Relaxed structures from a DFT study of these cases:
- tetrakis(dimethylamido)hafnium adsorbed on a full inhibitor layer of acetic acid (bound by AcOH + OH* → C2H3O2* + H2O; 3.8 per nm²) on a disordered RuO2 layer on Ru(0001), with 3.8 OH per nm² (a model of ruthenium's native oxide)
- the reaction [C2H3O2]* + Hf(NMe2)4 → NMe2* + [C2H3O2]Hf(NMe2)3* (Hf(NMe2)4 = tetrakis(dimethylamido)hafnium) at a full inhibitor layer of acetic acid (bound by AcOH + OH* → C2H3O2* + H2O; 3.8 per nm²) on a disordered RuO2 layer on Ru(0001), with 3.8 OH per nm² (a model of ruthenium's native oxide)
- the reaction Hf(NMe2)4 → C8H23HfN4* + H* (by C-H scission; Hf(NMe2)4 = tetrakis(dimethylamido)hafnium) at a full inhibitor layer of acetic acid (bound by AcOH + OH* → C2H3O2* + H2O; 3.8 per nm²) on a disordered RuO2 layer on Ru(0001), with 3.8 OH per nm² (a model of ruthenium's native oxide)
- tetrakis(dimethylamido)hafnium adsorbed on a full inhibitor layer of acetic acid (bound by AcOH + OH* → C2H3O2* + H2O; 3.8 per nm²), less one molecule per cell, on a disordered RuO2 layer on Ru(0001), with 3.8 OH per nm² (a model of ruthenium's native oxide)
- the reaction O-H* + Hf(NMe2)4 → O-Hf(NMe2)3* + HNMe2 (Hf(NMe2)4 = tetrakis(dimethylamido)hafnium) at a full inhibitor layer of acetic acid (bound by AcOH + OH* → C2H3O2* + H2O; 3.8 per nm²), less one molecule per cell, on a disordered RuO2 layer on Ru(0001), with 3.8 OH per nm² (a model of ruthenium's native oxide)

They can include metastable forms and reference structures, such as a clean host or a free molecule. Learned potentials proposed many of the starting structures, and made any amorphous part.

A slab (C20H42HfN4O41Ru91, net moment 1.3 μB), relaxed in r2SCAN+rVV10 with the first 25 atoms held:
199
Lattice="13.485 0 0 -6.7425 11.6784 0 0 0 30" pbc="T T F"
Ru 1.348 0.779 6
Ru 4.045 0.779 6
Ru 6.742 0.779 6
Ru 9.439 0.779 6
Ru 12.136 0.779 6
Ru 0 3.114 6
Ru 2.697 3.114 6
Ru 5.394 3.114 6
Ru 8.091 3.114 6
Ru 10.788 3.114 6
Ru -1.349 5.45 6
Ru 1.348 5.45 6
Ru 4.045 5.45 6
Ru 6.742 5.45 6
Ru 9.439 5.45 6
Ru -2.697 7.786 6
Ru 0 7.786 6
Ru 2.697 7.786 6
Ru 5.394 7.786 6
Ru 8.091 7.786 6
Ru -4.046 10.121 6
Ru -1.349 10.121 6
Ru 1.348 10.121 6
Ru 4.045 10.121 6
Ru 6.742 10.121 6
Ru 5.38 1.563 8.035
Ru -1.363 3.899 8.037
Ru 1.353 3.895 8.034
Ru 6.745 3.86 8.038
Ru 9.419 3.873 8.017
Ru -2.675 6.244 8.02
Ru -0.003 6.247 8.023
Ru 2.719 6.235 8.045
Ru 5.381 6.236 8.036
Ru 8.087 6.265 8.016
Ru -4.049 8.546 8.025
Ru 6.738 8.545 8.028
Ru 1.351 8.571 8.037
Ru -5.383 10.915 8.027
Ru -2.698 10.901 8.045
Ru 0.008 1.544 8.065
Ru 8.105 1.548 8.083
Ru 10.774 1.54 8.079
Ru 2.685 1.559 8.1
Ru 4.05 3.887 8.072
Ru -1.337 8.581 8.075
Ru 4.077 8.582 8.082
Ru -0.021 10.88 8.065
Ru 2.703 10.891 8.101
Ru 5.379 10.918 8.051
Ru 6.776 5.415 10.002
Ru 9.45 5.447 9.989
Ru 1.342 5.508 10.037
Ru 6.782 10.235 10.028
Ru 6.695 0.745 10.107
Ru 10.753 3.116 10.054
Ru -0.048 3.219 10.063
Ru 4.092 5.443 10.133
Ru -1.375 5.481 10.097
Ru -2.704 7.784 10.103
Ru 0.007 7.778 10.141
Ru 2.772 7.765 10.121
Ru -4.063 10.117 10.053
Ru 1.321 0.795 10.22
Ru 4.058 0.852 10.184
Ru 9.429 0.863 10.234
Ru 12.166 0.863 10.198
Ru 8.079 3.016 10.18
Ru 2.634 3.149 10.187
Ru 5.449 3.063 10.151
Ru 5.417 7.676 10.208
Ru 8.174 7.805 10.172
Ru 1.23 10.025 10.154
Ru 4.218 10.047 10.248
Ru -1.364 10.097 10.228
O 2.61 10.729 11.357
O -0.591 3.909 11.877
O 6.941 5.038 11.9
O 9.628 5.066 11.864
O 8.962 2.089 11.966
O 1.252 5.823 12.03
O -2.412 10.096 12.037
O 6.633 0.639 12.058
O 4.097 1.198 12.133
O 2.242 3.279 12.119
O 3.03 7.765 12.106
O 5.002 9.983 12.149
O 1.256 1.002 12.212
O 11.997 1.203 12.174
O 5.594 7.385 12.213
O 8.453 7.677 12.234
Ru -3.951 11.455 12.245
O 4.127 5.185 12.284
Ru 6.733 8.915 12.269
Ru 6.473 11.39 12.265
Ru 4.131 3.135 12.47
Ru -2.017 5.209 12.63
Ru -0.174 7.275 12.626
Ru -2.902 8.183 12.64
Ru 1.782 9.19 12.603
Ru 7 2.51 12.655
O -5.456 10.284 12.748
Ru -0.553 10.491 12.816
Ru 8.282 5.75 13.092
Ru 0.821 4.202 13.17
Ru 5.806 5.748 13.276
Ru 2.719 6.273 13.265
O 5.665 3.614 13.518
O -1.233 8.627 13.511
O 8.208 3.87 13.693
O 11.064 3.668 13.815
O -0.489 5.619 13.772
O -3.281 6.423 13.795
O 1.34 7.663 13.803
O 1.009 10.365 13.804
Ru 9.529 2.444 13.963
Ru 11.931 1.913 14.065
O 0.164 2.71 14.12
O 10.359 0.791 14.273
O -3.652 11.399 14.311
O 7.701 1.479 14.352
O 6.153 11.569 14.374
O 7.204 6.455 14.456
O 6.151 9.335 14.481
O -1.401 11.392 14.511
O 3.437 2.824 14.573
O 4.358 6.508 14.558
O 2.2 4.712 14.731
H -2.962 6.403 14.71
H -4.912 9.18 14.735
C 5.833 10.45 14.943
C -2.572 11.531 14.954
H -3.079 9.025 15.116
C 2.756 3.631 15.214
C -4.116 8.876 15.416
H -0.185 7.405 15.476
C 7.246 1.475 15.617
C 4.257 6.406 15.893
O 6.415 2.243 16.041
O 9.658 2.777 16.013
H -0.818 5.023 16.018
H 4.078 10.935 15.971
H 8.844 0.113 16.074
O 11.824 2.183 16.116
H 5.189 4.468 16.064
H 7.062 8.298 16.138
C 5.06 10.529 16.223
H 6.257 5.798 16.34
H 0.481 11.155 16.266
C 4.042 0.142 16.424
C 7.846 0.359 16.429
C 5.238 5.459 16.527
O 3.417 7.025 16.508
C -0.382 7.656 16.518
H -0.75 8.697 16.522
C 10.701 2.424 16.637
N -4.351 8.364 16.567
H 3.006 0.353 16.677
H 4.691 0.984 16.672
H 1.448 2.925 16.685
C 2.441 3.388 16.658
H 4.942 9.544 16.667
H 5.541 11.234 16.904
C 7.737 8.186 16.984
H -2.349 10.948 16.983
H 3.17 2.72 17.108
C -0.945 5.359 17.053
N -1.369 6.746 17.11
H 0.573 7.629 17.056
H 2.391 4.339 17.187
H 7.618 7.196 17.419
H 7.841 0.628 17.484
H -1.683 4.723 17.544
H 0.017 5.23 17.565
H 5.039 5.389 17.595
H 9.487 5.354 17.671
H 7.508 8.924 17.759
Hf -2.773 7.802 18.032
C 10.582 2.197 18.118
H 10.661 1.12 18.286
H 9.62 2.541 18.487
H 11.405 2.673 18.652
C 9.19 5.443 18.726
H -0.01 9.514 18.674
H 8.093 5.371 18.752
H -0.802 11.094 18.787
N -2.082 9.429 18.99
C -0.799 10.07 19.182
H -3.254 11.177 19.249
H 9.598 4.573 19.251
N -3.82 6.684 19.316
H -4.128 9.657 19.474
C -3.161 10.155 19.64
H -0.545 10.126 20.249
C 9.261 6.827 20.696
H -3.014 10.218 20.727
H 8.167 6.842 20.793
H -3.829 7.752 21.117
H 9.633 5.993 21.307

A slab (C20H42HfN4O41Ru91, net moment 0.3 μB), relaxed in r2SCAN+rVV10 with the first 25 atoms held:
199
Lattice="13.485 0 0 -6.7425 11.6784 0 0 0 30" pbc="T T F"
Ru 1.348 0.779 6
Ru 4.045 0.779 6
Ru 6.742 0.779 6
Ru 9.439 0.779 6
Ru 12.136 0.779 6
Ru 0 3.114 6
Ru 2.697 3.114 6
Ru 5.394 3.114 6
Ru 8.091 3.114 6
Ru 10.788 3.114 6
Ru -1.349 5.45 6
Ru 1.348 5.45 6
Ru 4.045 5.45 6
Ru 6.742 5.45 6
Ru 9.439 5.45 6
Ru -2.697 7.786 6
Ru 0 7.786 6
Ru 2.697 7.786 6
Ru 5.394 7.786 6
Ru 8.091 7.786 6
Ru -4.046 10.121 6
Ru -1.349 10.121 6
Ru 1.348 10.121 6
Ru 4.045 10.121 6
Ru 6.742 10.121 6
Ru 10.791 1.545 8.05
Ru 5.379 1.55 8.041
Ru 1.35 3.894 8.03
Ru 4.018 3.908 8.045
Ru 6.737 3.877 8.023
Ru 9.428 3.881 8.012
Ru -2.665 6.23 8.031
Ru -0.023 6.247 8.045
Ru 5.38 6.243 8.047
Ru 8.084 6.261 8.028
Ru -4.051 8.539 8.041
Ru 6.737 8.542 8.037
Ru -5.371 10.914 8.026
Ru 2.719 10.885 8.019
Ru 0.018 1.535 8.072
Ru 8.089 1.544 8.068
Ru 2.688 1.553 8.101
Ru -1.355 3.907 8.054
Ru 2.705 6.246 8.057
Ru -1.339 8.573 8.063
Ru 1.345 8.581 8.055
Ru 4.069 8.582 8.094
Ru -2.7 10.903 8.05
Ru -0.003 10.904 8.058
Ru 5.396 10.909 8.057
Ru 6.75 5.414 10.018
Ru 9.426 5.435 10.004
Ru 6.821 10.206 10.037
Ru 6.677 0.785 10.149
Ru 5.403 3.091 10.077
Ru 10.705 3.056 10.071
Ru -0.03 3.169 10.063
Ru 1.313 5.508 10.05
Ru 4.058 5.465 10.139
Ru -2.703 7.726 10.083
Ru 2.749 7.766 10.145
Ru -3.942 10.022 10.119
Ru -1.348 10.138 10.142
Ru 1.294 10.116 10.106
Ru 12.178 0.835 10.172
Ru 4.082 0.858 10.205
Ru 9.453 0.854 10.165
Ru 8.137 3.036 10.167
Ru 2.619 3.158 10.165
Ru -1.332 5.456 10.236
Ru 5.387 7.699 10.218
Ru -0.057 7.837 10.203
Ru 8.143 7.786 10.177
Ru 4.217 10.076 10.249
Ru 1.304 0.817 10.259
O 2.671 10.896 11.282
O 9.427 2.286 11.688
O -0.818 4.018 11.774
O -2.819 9.749 11.824
O 9.427 5.022 11.881
O 6.701 1.114 12.045
O 6.742 5.015 11.963
O 4.035 1.239 12.144
O 12.012 1.175 12.132
O 2.132 3.326 12.072
O 1.085 5.809 12.066
O 5.028 10.043 12.146
O 5.494 7.463 12.225
O 2.766 7.853 12.156
O 1.296 1.033 12.259
Ru 6.609 2.92 12.344
O 3.977 5.266 12.299
O 8.328 7.588 12.27
Ru 1.094 8.914 12.252
Ru 6.707 8.936 12.307
Ru -3.946 11.442 12.25
Ru 6.527 11.399 12.268
Ru 4.014 3.219 12.521
Ru -2.296 5.245 12.747
Ru -0.442 7.075 12.73
Ru -3.091 7.867 12.653
O -5.414 10.272 12.839
Ru 0.635 4.145 13.121
Ru 8.129 5.711 13.155
O 0.129 10.193 13.183
Ru 5.635 5.832 13.329
Ru 2.531 6.32 13.294
O 5.479 3.784 13.697
O 8.059 3.753 13.68
Ru 9.372 2.337 13.824
O 10.874 3.58 13.783
O -3.541 6.312 13.822
O -1.593 8.233 13.806
O -0.676 5.432 13.875
O 1.071 7.576 13.891
Ru 11.775 1.837 14.01
O 10.237 0.686 14.113
O 0.009 2.633 14.075
O -2.974 11.048 14.19
O 6.025 11.551 14.349
O 7.703 1.057 14.376
O 3.276 2.762 14.512
O 7.068 6.444 14.52
O 6.084 9.324 14.528
O 4.156 6.59 14.609
Ru -1.021 9.938 14.611
O 2.046 4.645 14.68
C 5.699 10.435 14.93
H 1.596 0.482 14.995
C 6.801 1.115 15.244
C 2.602 3.582 15.162
C -3.517 10.823 15.289
H 1.647 10.545 15.368
O 6.036 0.121 15.504
H 7.021 3.215 15.692
N 0.134 9.177 15.814
C -4.748 11.49 15.754
O 9.405 2.605 15.874
C 4.048 6.718 15.924
H 3.911 10.999 15.871
O 11.611 2.189 16.042
H -1.014 7.445 16.043
H -5.487 10.735 16.026
C 6.521 2.336 16.085
H 5.443 2.492 16.114
H 9.794 5.934 16.125
C 1.396 9.805 16.129
O -2.892 9.969 16.052
H 2.163 9.027 16.18
C 4.862 10.551 16.168
H 0.74 7.239 16.27
H 6.057 7.2 16.427
H 8.79 7.343 16.389
C -0.111 7.903 16.449
C 10.475 2.453 16.526
H 5.719 5.494 16.483
O 2.993 7.022 16.452
C 2.328 3.34 16.614
H 4.702 9.575 16.62
H 2.232 0.376 16.659
H 1.299 2.971 16.683
C 5.298 6.473 16.719
C 9.338 6.546 16.911
H 5.335 11.242 16.869
H 3.016 2.608 17.032
H 6.877 2.136 17.099
H 1.342 10.307 17.107
H 2.379 4.287 17.153
H 8.596 5.939 17.448
H -1.794 5.483 17.549
H -0.212 8.047 17.535
H 5.06 6.55 17.777
N -3.133 7.088 17.812
Hf -3.034 9.077 17.931
H 4.752 0.047 18.018
C 10.368 2.534 18.023
H 6.661 9.482 18.12
H 9.547 3.187 18.311
H 7.591 7.985 18.252
H 10.157 1.529 18.398
C -2.272 6.06 18.353
H 11.307 2.871 18.457
H -0.315 11.529 18.471
C 7.454 8.975 18.685
N -4.794 9.737 18.66
C -1.341 11.334 18.809
H -5.747 11.621 18.759
H -2.836 5.359 18.982
H -1.48 6.494 18.969
N -1.564 9.913 19.02
C -4.975 11.035 19.28
H -4.049 11.614 19.269
H 0.405 9.458 19.636
H 5.222 0.238 19.724
H 7.093 8.845 19.715
C -0.636 9.349 19.974
H -0.827 8.285 20.125
H -5.292 10.937 20.328
H -0.72 9.841 20.953

A slab (C18H40HfN4O40Ru91, net moment 2.3 μB), relaxed in r2SCAN+rVV10 with the first 25 atoms held:
194
Lattice="13.485 0 0 -6.7425 11.6784 0 0 0 27.5" pbc="T T F"
Ru 1.348 0.779 6
Ru 4.045 0.779 6
Ru 6.742 0.779 6
Ru 9.439 0.779 6
Ru 12.136 0.779 6
Ru 0 3.114 6
Ru 2.697 3.114 6
Ru 5.394 3.114 6
Ru 8.091 3.114 6
Ru 10.788 3.114 6
Ru -1.349 5.45 6
Ru 1.348 5.45 6
Ru 4.045 5.45 6
Ru 6.742 5.45 6
Ru 9.439 5.45 6
Ru -2.697 7.786 6
Ru 0 7.786 6
Ru 2.697 7.786 6
Ru 5.394 7.786 6
Ru 8.091 7.786 6
Ru -4.046 10.121 6
Ru -1.349 10.121 6
Ru 1.348 10.121 6
Ru 4.045 10.121 6
Ru 6.742 10.121 6
Ru 5.385 1.563 8.039
Ru -1.355 3.898 8.044
Ru 1.355 3.894 8.027
Ru 6.743 3.853 8.029
Ru 9.418 3.87 8.022
Ru -2.668 6.24 8.022
Ru -0.018 6.242 8.034
Ru 2.719 6.238 8.042
Ru 5.383 6.238 8.03
Ru 8.095 6.267 8.013
Ru -4.042 8.545 8.032
Ru 6.743 8.547 8.026
Ru 1.349 8.572 8.041
Ru -5.374 10.914 8.032
Ru -2.697 10.901 8.05
Ru 5.383 10.919 8.044
Ru 0.016 1.541 8.062
Ru 10.784 1.54 8.056
Ru 2.689 1.558 8.091
Ru 8.099 1.556 8.09
Ru 4.051 3.89 8.067
Ru -1.344 8.583 8.079
Ru 4.077 8.588 8.075
Ru -0.023 10.879 8.073
Ru 2.693 10.877 8.087
Ru 6.782 5.422 9.983
Ru 1.34 5.519 10.026
Ru 9.453 5.46 9.988
Ru 6.785 10.232 10.024
Ru 6.694 0.748 10.121
Ru 10.708 3.064 10.067
Ru -0.033 3.192 10.057
Ru 4.09 5.457 10.123
Ru -2.697 7.775 10.121
Ru -0.002 7.785 10.135
Ru 2.772 7.777 10.108
Ru -4.048 10.111 10.072
Ru 1.322 0.808 10.225
Ru 9.456 0.846 10.188
Ru 4.064 0.875 10.186
Ru 12.182 0.862 10.178
Ru 5.477 3.062 10.155
Ru 2.629 3.157 10.169
Ru -1.317 5.441 10.173
Ru 5.422 7.698 10.183
Ru 8.169 7.813 10.169
Ru 1.23 10.026 10.162
Ru 4.213 10.069 10.24
Ru 8.08 3.009 10.253
Ru -1.363 10.107 10.256
O 2.596 10.747 11.372
O 9.489 2.335 11.685
O -0.631 4.181 11.775
O 6.909 5.169 11.88
O 9.58 5.152 11.862
O 1.218 5.957 12.011
O 6.667 0.683 12.093
O 12.032 1.24 12.136
O 4.078 1.26 12.122
O 2.221 3.358 12.084
O 2.997 7.834 12.102
O 5.01 10.046 12.13
O -2.439 10.122 12.062
O 1.265 1.054 12.218
O 4.071 5.262 12.242
O 5.56 7.465 12.19
O 8.404 7.704 12.241
Ru 6.734 8.967 12.276
Ru 6.502 11.43 12.257
Ru -3.947 11.502 12.255
Ru 4.108 3.221 12.434
Ru 1.76 9.271 12.641
Ru 6.819 2.558 12.701
Ru -2.131 5.443 12.684
Ru -0.198 7.387 12.677
Ru -2.933 8.132 12.687
O -5.441 10.317 12.76
Ru -0.594 10.523 12.846
Ru 0.821 4.367 13.134
Ru 8.24 5.829 13.106
Ru 5.755 5.843 13.256
Ru 2.679 6.344 13.266
O 5.619 3.791 13.523
O 8.148 3.892 13.578
O -1.286 8.671 13.576
O 11.034 3.756 13.677
O -3.374 6.507 13.737
Ru 9.514 2.536 13.801
O -0.509 5.739 13.77
O 0.963 10.415 13.849
O 1.33 7.753 13.856
Ru 11.913 2.023 13.983
O 0.12 2.848 13.979
O 10.352 0.899 14.182
O 7.704 1.543 14.293
O -3.656 11.511 14.305
O 6.115 11.612 14.346
O 3.431 2.919 14.53
O 7.096 6.465 14.481
O 4.298 6.638 14.485
O 6.028 9.373 14.453
O -1.408 11.493 14.5
H 4.549 7.562 14.648
O 2.164 4.771 14.706
H -3.886 9.089 14.799
C 4.165 0.003 14.942
C 5.724 10.503 14.895
C 3 3.875 15.183
H 8.199 8.169 15.39
C 7.284 1.624 15.581
H -3.637 7.567 15.651
C -4.264 8.47 15.65
H 3.819 10.647 15.735
O 9.574 2.989 15.796
H -0.339 8.608 15.76
O 6.471 2.431 15.955
O 11.761 2.488 15.978
H -0.394 6.103 16.03
C 4.848 10.602 16.103
H 8.937 0.414 16.191
H 0.631 11.297 16.198
H -5.229 10.873 16.277
C 4.043 0.435 16.374
C 7.886 0.553 16.439
C 10.657 2.882 16.45
H 3.117 0.988 16.511
C 3.387 4.078 16.609
H 4.9 1.04 16.656
H 4.964 9.72 16.73
H 5.048 11.518 16.657
H 4.272 3.493 16.843
H 3.566 5.142 16.769
H 8.251 6.225 16.81
C -0.516 8.673 16.843
N -4.188 9.152 16.914
H -1.078 9.6 17.024
H -2.738 11.211 16.99
C -0.53 6.286 17.104
H 7.277 9.682 17.147
C -5.214 10.149 17.102
H 2.55 3.784 17.247
N -1.24 7.521 17.349
H 0.463 8.78 17.335
H 7.748 0.798 17.49
H -1.075 5.441 17.529
H 0.472 6.309 17.56
H 8.171 4.77 17.793
C 8.191 5.867 17.84
C 10.602 3.242 17.899
H 10.433 4.321 17.989
H -5.05 10.696 18.034
Hf -3.05 7.99 18.158
H 7.223 6.19 18.25
H 9.753 2.74 18.364
H 11.53 2.971 18.396
N 9.302 6.356 18.647
H -0.624 9.241 19.845
N -2.704 9.031 19.856
H 9.292 4.746 20.027
C 9.225 5.844 20.002
H -4.787 8.979 20.157
H 8.273 6.114 20.485
C -1.484 9.519 20.456
H -3.447 6.241 20.616
C -3.879 9.369 20.635
H -1.491 10.615 20.558
H -4.005 10.457 20.739
H -1.333 9.102 21.463
H -3.836 8.941 21.647

A slab (C18H40HfN4O40Ru91, net moment 2.2 μB), relaxed in r2SCAN+rVV10 with the first 25 atoms held:
194
Lattice="13.485 0 0 -6.7425 11.6784 0 0 0 27.5" pbc="T T F"
Ru 1.348 0.779 6
Ru 4.045 0.779 6
Ru 6.742 0.779 6
Ru 9.439 0.779 6
Ru 12.136 0.779 6
Ru 0 3.114 6
Ru 2.697 3.114 6
Ru 5.394 3.114 6
Ru 8.091 3.114 6
Ru 10.788 3.114 6
Ru -1.349 5.45 6
Ru 1.348 5.45 6
Ru 4.045 5.45 6
Ru 6.742 5.45 6
Ru 9.439 5.45 6
Ru -2.697 7.786 6
Ru 0 7.786 6
Ru 2.697 7.786 6
Ru 5.394 7.786 6
Ru 8.091 7.786 6
Ru -4.046 10.121 6
Ru -1.349 10.121 6
Ru 1.348 10.121 6
Ru 4.045 10.121 6
Ru 6.742 10.121 6
Ru 5.385 1.565 8.036
Ru -1.355 3.9 8.045
Ru 1.355 3.895 8.028
Ru 6.743 3.855 8.03
Ru 9.418 3.871 8.024
Ru -2.667 6.238 8.023
Ru -0.02 6.242 8.037
Ru 2.718 6.238 8.042
Ru 5.383 6.237 8.031
Ru 8.096 6.267 8.015
Ru -4.043 8.544 8.031
Ru 6.743 8.546 8.023
Ru 1.349 8.573 8.041
Ru -5.376 10.915 8.029
Ru -2.696 10.902 8.046
Ru 5.381 10.918 8.043
Ru 0.017 1.542 8.061
Ru 10.783 1.542 8.057
Ru 2.687 1.557 8.089
Ru 8.1 1.557 8.09
Ru 4.051 3.89 8.07
Ru -1.344 8.582 8.079
Ru 4.077 8.587 8.075
Ru -0.024 10.879 8.071
Ru 2.692 10.878 8.086
Ru 6.783 5.421 9.989
Ru 1.341 5.518 10.028
Ru 9.454 5.462 9.995
Ru 6.783 10.23 10.02
Ru 6.693 0.751 10.119
Ru 10.708 3.066 10.068
Ru -0.034 3.192 10.059
Ru 4.09 5.458 10.126
Ru -2.699 7.777 10.12
Ru -0.001 7.785 10.138
Ru 2.771 7.778 10.109
Ru -4.046 10.115 10.066
Ru 1.319 0.81 10.228
Ru 9.456 0.848 10.19
Ru 4.065 0.877 10.184
Ru 12.179 0.866 10.17
Ru 5.48 3.064 10.152
Ru 2.625 3.156 10.169
Ru -1.317 5.444 10.186
Ru 5.423 7.697 10.181
Ru 8.167 7.817 10.166
Ru 1.229 10.028 10.159
Ru 4.21 10.07 10.236
Ru 8.079 3.01 10.255
Ru -1.366 10.109 10.251
O 2.595 10.747 11.37
O 9.491 2.345 11.686
O -0.642 4.182 11.783
O 6.917 5.165 11.89
O 9.584 5.161 11.874
O 1.221 5.947 12.014
O 6.664 0.691 12.091
O 4.083 1.265 12.117
O 12.04 1.251 12.121
O 2.223 3.362 12.086
O 2.999 7.828 12.103
O -2.448 10.123 12.055
O 5.013 10.052 12.123
O 1.264 1.067 12.216
O 4.078 5.265 12.246
O 5.564 7.466 12.19
O 8.404 7.702 12.239
Ru 6.505 11.437 12.248
Ru -3.947 11.511 12.241
Ru 6.736 8.969 12.27
Ru 4.11 3.226 12.439
Ru 1.759 9.265 12.633
Ru 6.822 2.566 12.71
Ru -2.137 5.441 12.713
Ru -0.192 7.378 12.671
Ru -2.935 8.122 12.676
O -5.439 10.322 12.751
Ru -0.596 10.525 12.833
Ru 0.817 4.361 13.14
Ru 8.243 5.833 13.12
Ru 5.762 5.849 13.262
Ru 2.683 6.339 13.268
O 5.62 3.795 13.533
O -1.285 8.671 13.549
O 8.153 3.894 13.607
O 11.025 3.747 13.716
Ru 9.51 2.518 13.807
O -0.504 5.739 13.783
O -3.376 6.527 13.763
O 1.33 7.751 13.85
O 0.962 10.419 13.831
Ru 11.909 2.005 13.98
O 0.112 2.847 13.988
O 10.347 0.869 14.135
O 7.684 1.53 14.29
O -3.67 11.55 14.277
O 6.124 11.611 14.332
O 6.019 9.374 14.437
O 3.44 2.906 14.526
O 7.106 6.478 14.49
O 4.302 6.643 14.488
O -1.429 11.431 14.512
H 4.544 7.571 14.64
O 2.172 4.759 14.708
H 8.527 8.505 14.782
C 5.744 10.504 14.894
C -2.602 11.617 14.944
C 2.985 3.845 15.188
H -3.331 8.946 15.362
C 7.232 1.563 15.568
C -4.394 8.934 15.624
H -0.771 7.713 15.687
H -4.735 9.973 15.718
O 9.565 2.851 15.828
H 3.888 10.774 15.807
O 6.387 2.336 15.943
O 11.749 2.337 15.991
H 8.852 0.271 16.114
H -0.539 5.174 16.07
C 4.919 10.614 16.136
H 0.503 11.252 16.237
C 3.995 0.232 16.41
C 7.828 0.48 16.415
C 10.624 2.627 16.491
H 6.81 7.908 16.5
H 3.012 0.652 16.61
C 3.326 4.011 16.63
H 4.784 0.913 16.724
H 4.976 9.695 16.715
H 5.219 11.479 16.725
H 3.658 5.041 16.778
H 8.02 5.309 16.761
C -0.985 7.771 16.76
N -4.61 8.194 16.837
H 4.107 3.313 16.918
H -1.653 8.637 16.909
H -2.642 10.97 16.96
C -0.718 5.416 17.126
H 2.423 3.87 17.229
N -1.593 6.553 17.273
H -0.046 8.004 17.285
C 7.493 8.288 17.27
H 7.762 0.76 17.465
H 7.221 9.335 17.483
H -1.143 4.54 17.614
H 0.264 5.617 17.584
H 7.924 3.851 17.745
C 7.898 4.947 17.788
C 10.518 2.687 17.979
Hf -3.405 7.042 18.019
H 6.89 5.234 18.124
H 7.326 7.707 18.183
H 9.73 2.005 18.304
H 10.217 3.7 18.273
H 11.464 2.418 18.441
N 8.924 5.485 18.672
N -2.951 8.117 19.695
H -0.941 7.545 19.848
H -4.894 8.91 19.839
C 8.734 5.039 20.035
H 8.798 3.942 20.117
C -3.927 8.963 20.347
H -3.614 10.018 20.349
H 7.742 5.324 20.419
C -1.668 8.18 20.358
H -1.272 9.208 20.375
H 9.489 5.473 20.693
H -1.737 7.849 21.406
H -4.084 8.669 21.396
